Relaxed crystal structures

YRh4Be6 (P-6m2), relaxed in r2SCAN:
{"group": "P-6m2", "cell": {"a": 6.444, "c": 3.774}, "sites": [["Y", "1a", 0, 0, 0], ["Be", "3j", 0.5397, 0.4603, 0], ["Be", "3k", 0.2145, 0.7855, 0.5], ["Rh", "1c", "1/3", "2/3", 0], ["Rh", "3k", 0.8074, 0.1926, 0.5]]}

Li2Rh6B3 (P-6m2), relaxed in r2SCAN:
{"group": "P-6m2", "cell": {"a": 7.168, "c": 2.748}, "sites": [["Li", "1a", 0, 0, 0], ["Rh", "3j", 0.544, 0.456, 0], ["Rh", "3k", 0.17, 0.83, 0.5], ["Li", "1c", "1/3", "2/3", 0], ["B", "3k", 0.8281, 0.1719, 0.5]]}

TiRh6SiB3 (P-6m2), relaxed in r2SCAN:
{"group": "P-6m2", "cell": {"a": 7.259, "c": 2.838}, "sites": [["Ti", "1a", 0, 0, 0], ["Rh", "3j", 0.5413, 0.4587, 0], ["Rh", "3k", 0.1693, 0.8307, 0.5], ["Si", "1c", "1/3", "2/3", 0], ["B", "3k", 0.8135, 0.1865, 0.5]]}

CaRh6Si3B (P-6m2), relaxed in r2SCAN:
{"group": "P-6m2", "cell": {"a": 6.837, "c": 3.738}, "sites": [["Ca", "1a", 0, 0, 0], ["Rh", "3j", 0.5272, 0.4728, 0], ["Rh", "3k", 0.202, 0.798, 0.5], ["B", "1c", "1/3", "2/3", 0], ["Si", "3k", 0.7986, 0.2014, 0.5]]}

NbRh6Si4 (P-6m2), relaxed in r2SCAN:
{"group": "P-6m2", "cell": {"a": 6.908, "c": 3.691}, "sites": [["Nb", "1a", 0, 0, 0], ["Rh", "3j", 0.5318, 0.4682, 0], ["Rh", "3k", 0.1918, 0.8082, 0.5], ["Si", "1c", "1/3", "2/3", 0], ["Si", "3k", 0.8019, 0.1981, 0.5]]}
